Relaxed structures from a DFT study of these cases:
- cleavage on the (100) plane of MgAl2O4 (Fd-3m)
- the (100) surface of MgAl2O4 (Fd-3m); a corrugated cut whose sides interlock by 0.22 Å, with O outermost on both sides

They can include metastable forms, forms that only their symmetry keeps from distorting, and reference structures, such as a clean host or a free molecule. Many lattices were held, and may come from another functional. Learned potentials proposed many of the starting structures, and made any amorphous part.

The crystal (MgAl2O4), relaxed in r2SCAN with the lattice free:
{"group": "Fd-3m", "origin": 2, "cell": {"a": 8.077}, "sites": [["Al", "16c", 0, 0, 0], ["Mg", "8b", 0.125, 0.125, 0.625], ["O", "32e", 0.0136, 0.0136, 0.2364]]}

A slab (16 Al, 8 Mg and 32 O atoms), relaxed in r2SCAN with the first 15 atoms held:
56
Lattice="5.7114 0 0 0 5.7114 0 0 0 30.5" pbc="T T F"
Mg 0 0 13.208
O 2.856 1.583 14.108
O 2.856 4.129 14.108
Al 1.428 2.856 14.218
Al 4.284 2.856 14.218
O 0 1.583 14.327
O 0 4.129 14.327
Mg 2.856 0 15.227
O 1.273 2.856 16.127
O 4.438 2.856 16.127
Al 0 1.428 16.237
Al 0 4.284 16.237
O 1.273 0 16.346
O 4.438 0 16.346
Mg 2.856 2.856 17.246
Mg 2.657 0.492 7.231
O 1.523 2.026 7.696
O 4.545 0.142 7.917
O 4.587 2.976 7.985
Al 5.63 1.574 8.187
Al 5.56 4.404 8.23
O 1.496 5.009 8.219
Mg 2.762 2.981 8.914
O 0.042 1.232 9.978
O 2.888 1.26 10.137
O 5.64 4.467 10.07
Al 1.501 5.64 10.139
Al 4.272 0.028 10.295
O 2.921 4.405 10.294
Mg 5.69 2.831 11.19
O 1.581 0.006 12.019
O 4.118 0.039 12.098
Al 2.834 1.446 12.236
Al 2.855 4.267 12.233
O 4.116 2.848 12.276
O 1.581 2.853 12.255
O 0 1.278 18.107
O 0 4.433 18.107
Al 1.43 0 18.303
Al 4.281 0 18.303
O 2.856 1.258 18.329
O 2.855 4.454 18.328
Mg 0 2.856 19.253
O 1.567 0 20.171
O 4.144 0 20.171
Al 2.856 1.42 20.302
O 1.599 2.856 20.279
O 4.111 2.855 20.279
Al 2.856 4.293 20.303
Mg 0 0 21.485
Al 1.344 2.855 22.15
O 2.855 1.688 22.177
Al 4.366 2.856 22.151
O 2.855 4.023 22.176
O 0 1.663 22.376
O 0 4.049 22.375

A slab (16 Al, 8 Mg and 32 O atoms), relaxed in r2SCAN with the first 14 atoms held:
56
Lattice="5.7114 0 0 0 5.7114 0 0 0 27.8" pbc="T T F"
Mg 2.856 0 12.308
O 1.273 2.856 13.208
O 4.438 2.856 13.208
Al 0 1.428 13.317
Al 0 4.284 13.317
O 1.273 0 13.427
O 4.438 0 13.427
Mg 2.856 2.856 14.327
O 0 1.273 15.227
O 0 4.438 15.227
Al 1.428 0 15.337
Al 4.284 0 15.337
O 2.856 1.273 15.446
O 2.856 4.438 15.446
Mg 2.358 2.663 6.344
O 0.824 1.522 6.786
O 2.714 4.55 7.006
O 5.591 4.584 7.08
O 3.558 1.498 7.313
Al 1.281 5.63 7.281
Al 4.165 5.562 7.325
Mg 5.583 2.761 8.01
O 1.625 0.042 9.071
Al 2.928 1.501 9.235
O 1.6 2.888 9.222
O 4.101 5.64 9.165
O 4.163 2.921 9.391
Al 2.829 4.272 9.392
Mg 0.026 5.69 10.287
O 2.849 1.581 11.114
O 2.815 4.118 11.193
Al 1.411 2.834 11.34
Al 4.301 2.855 11.332
O 0.003 1.581 11.351
O 0.008 4.115 11.372
Mg 0 2.855 16.437
O 1.577 0 17.216
O 4.135 0 17.217
Al 2.856 1.427 17.419
Al 2.855 4.285 17.419
O 1.607 2.856 17.458
O 4.103 2.856 17.458
Mg 0 0 18.37
O 2.855 1.563 19.292
O 2.855 4.148 19.292
O 0 1.6 19.396
Al 1.441 2.856 19.43
Al 4.269 2.856 19.43
O 0 4.111 19.397
Mg 2.856 0 20.608
Al 0 1.348 21.27
O 1.171 2.856 21.298
O 4.54 2.855 21.297
Al 0 4.363 21.27
O 1.192 0 21.498
O 4.519 0 21.499

A slab (16 Al, 8 Mg and 32 O atoms), relaxed in r2SCAN with the first 14 atoms held:
56
Lattice="5.7114 0 0 0 5.7114 0 0 0 27.8" pbc="T T F"
Mg 2.856 0 12.308
O 1.273 2.856 13.208
O 4.438 2.856 13.208
Al 0 1.428 13.317
Al 0 4.284 13.317
O 1.273 0 13.427
O 4.438 0 13.427
Mg 2.856 2.856 14.327
O 0 1.273 15.227
O 0 4.438 15.227
Al 1.428 0 15.337
Al 4.284 0 15.337
O 2.856 1.273 15.446
O 2.856 4.438 15.446
Mg 2.856 2.856 6.246
O 0 1.221 7.124
O 0 4.49 7.124
O 2.856 1.228 7.26
O 2.856 4.483 7.26
Al 1.348 0 7.372
Al 4.363 0 7.372
Mg 0 2.856 8.179
O 1.602 0 9.186
O 4.109 0 9.186
Al 2.856 1.448 9.302
O 1.588 2.856 9.327
O 4.124 2.856 9.327
Al 2.856 4.263 9.302
Mg 0 0 10.318
O 2.856 1.588 11.164
O 2.856 4.123 11.164
Al 1.421 2.856 11.327
Al 4.291 2.856 11.327
O 0 1.594 11.376
O 0 4.117 11.376
Mg 0 2.856 16.414
O 1.58 0 17.222
O 4.132 0 17.222
Al 2.856 1.425 17.404
Al 2.856 4.286 17.404
O 1.604 2.856 17.46
O 4.108 2.856 17.46
Mg 0 0 18.357
O 2.856 1.566 19.291
O 2.856 4.145 19.291
O 0 1.598 19.396
Al 1.441 2.856 19.41
Al 4.27 2.856 19.41
O 0 4.114 19.396
Mg 2.856 0 20.591
Al 0 1.339 21.261
O 1.159 2.856 21.295
O 4.552 2.856 21.295
Al 0 4.372 21.261
O 1.195 0 21.494
O 4.516 0 21.494

A slab (16 Al, 8 Mg and 32 O atoms), relaxed in r2SCAN with the first 14 atoms held:
56
Lattice="5.7114 0 0 0 5.7114 0 0 0 27.8" pbc="T T F"
Mg 2.856 0 12.308
O 1.273 2.856 13.208
O 4.438 2.856 13.208
Al 0 1.428 13.317
Al 0 4.284 13.317
O 1.273 0 13.427
O 4.438 0 13.427
Mg 2.856 2.856 14.327
O 0 1.273 15.227
O 0 4.439 15.227
Al 1.428 0 15.337
Al 4.284 0 15.337
O 2.856 1.273 15.446
O 2.856 4.439 15.446
Mg 2.441 2.856 6.314
O 0.051 1.226 7.122
O 0.051 4.486 7.122
O 2.88 1.232 7.26
O 2.88 4.48 7.26
Al 1.386 0 7.382
Al 4.389 0 7.357
Mg 5.665 2.856 8.189
O 1.62 0 9.194
O 4.13 0 9.175
Al 2.864 1.447 9.3
O 1.588 2.856 9.301
O 4.121 2.856 9.347
Al 2.864 4.265 9.3
Mg 0.012 0 10.32
O 2.852 1.588 11.161
O 2.852 4.124 11.161
Al 1.421 2.856 11.329
Al 4.289 2.856 11.331
O 0.001 1.596 11.373
O 0.001 4.116 11.373
Mg 0 2.856 16.418
O 1.579 0 17.221
O 4.133 0 17.221
Al 2.856 1.426 17.406
Al 2.856 4.286 17.406
O 1.605 2.856 17.46
O 4.107 2.856 17.46
Mg 0 0 18.36
O 2.856 1.566 19.292
O 2.856 4.146 19.292
O 0 1.598 19.398
Al 1.441 2.856 19.414
Al 4.271 2.856 19.414
O 0 4.114 19.398
Mg 2.856 0 20.593
Al 0 1.341 21.264
O 1.161 2.856 21.296
O 4.551 2.856 21.296
Al 0 4.371 21.264
O 1.195 0 21.495
O 4.516 0 21.495

A slab (16 Al, 8 Mg and 32 O atoms, net moment 1.5 μB), relaxed in r2SCAN with the first 14 atoms held:
56
Lattice="5.7114 0 0 0 5.7114 0 0 0 27.8" pbc="T T F"
Mg 2.856 0 12.308
O 1.273 2.856 13.208
O 4.439 2.856 13.208
Al 0 1.428 13.317
Al 0 4.284 13.317
O 1.273 0 13.427
O 4.439 0 13.427
Mg 2.856 2.856 14.327
O 0 1.273 15.227
O 0 4.439 15.227
Al 1.428 0 15.337
Al 4.284 0 15.337
O 2.856 1.273 15.446
O 2.856 4.439 15.446
Mg 2.856 2.856 6.204
O 0 1.218 7.14
O 0 4.494 7.14
O 2.856 1.235 7.283
O 2.856 4.476 7.283
Al 1.351 0 7.383
Al 4.361 0 7.383
Mg 0 2.856 8.176
O 1.603 0 9.2
O 4.109 0 9.2
Al 2.856 1.448 9.297
O 1.584 2.856 9.342
O 4.128 2.856 9.342
Al 2.856 4.264 9.297
Mg 0 0 10.317
O 2.856 1.589 11.171
O 2.856 4.123 11.171
Al 1.422 2.856 11.317
Al 4.289 2.856 11.317
O 0 1.592 11.387
O 0 4.12 11.387
Mg 0 2.856 16.393
O 1.583 0 17.228
O 4.129 0 17.228
Al 2.856 1.425 17.391
Al 2.856 4.287 17.391
O 1.6 2.856 17.461
O 4.111 2.856 17.461
Mg 0 0 18.346
O 2.856 1.573 19.296
O 2.856 4.139 19.296
O 0 1.596 19.397
Al 1.437 2.856 19.392
Al 4.274 2.856 19.392
O 0 4.116 19.397
Mg 2.856 0 20.574
Al 0 1.326 21.255
O 1.135 2.856 21.303
O 4.577 2.856 21.303
Al 0 4.386 21.255
O 1.201 0 21.489
O 4.511 0 21.489

A slab (16 Al, 8 Mg and 32 O atoms), relaxed in r2SCAN with the first 16 atoms held:
56
Lattice="5.7114 0 0 0 5.7114 0 0 0 28.9" pbc="T T F"
Al 1.429 2.855 12.417
Al 4.285 2.855 12.417
O 0.001 1.582 12.527
O 0.001 4.128 12.527
Mg 2.857 0 13.427
O 1.274 2.855 14.327
O 4.439 2.855 14.327
Al 0.001 1.428 14.436
Al 0.001 4.283 14.436
O 1.274 0 14.546
O 4.439 0 14.546
Mg 2.857 2.855 15.446
O 0.001 1.273 16.346
O 0.001 4.438 16.346
Al 1.429 0 16.456
Al 4.285 0 16.456
O 4.164 0 6.273
O 3.742 2.855 6.561
Al 4.245 1.358 7.26
Al 4.245 4.353 7.26
Mg 1.877 2.855 7.504
O 0.211 1.442 8.021
O 0.211 4.268 8.021
O 2.779 1.316 8.418
O 2.779 4.395 8.418
Al 1.379 0 8.471
Mg 0.005 2.855 9.463
O 1.522 0 10.266
O 4.065 0 10.417
Al 2.901 1.395 10.386
Al 2.901 4.316 10.386
O 1.61 2.855 10.481
O 4.131 2.855 10.482
Mg 5.666 0 11.426
O 2.845 1.594 12.308
O 2.845 4.117 12.308
O 2.869 1.261 16.565
O 2.869 4.45 16.565
Mg 0.047 2.855 17.447
O 1.583 0 18.391
O 4.103 0 18.392
Al 2.813 1.46 18.487
O 1.649 2.855 18.456
Al 2.813 4.25 18.487
O 4.191 2.855 18.607
Mg 5.708 0 19.41
Al 4.335 2.855 20.402
O 2.934 1.539 20.455
O 2.934 4.172 20.455
O 5.502 1.413 20.852
O 5.502 4.298 20.852
Mg 3.836 0 21.369
Al 1.468 1.497 21.613
Al 1.468 4.214 21.613
O 1.971 0 22.312
O 1.55 2.855 22.6

The crystal (MgAl2O4), relaxed in PBEsol with the lattice free:
{"group": "Fd-3m", "origin": 2, "cell": {"a": 8.107}, "sites": [["Al", "16d", 0, 0, 0.5], ["Mg", "8a", 0.125, 0.125, 0.125], ["O", "32e", 0.0135, 0.0135, 0.7365]]}
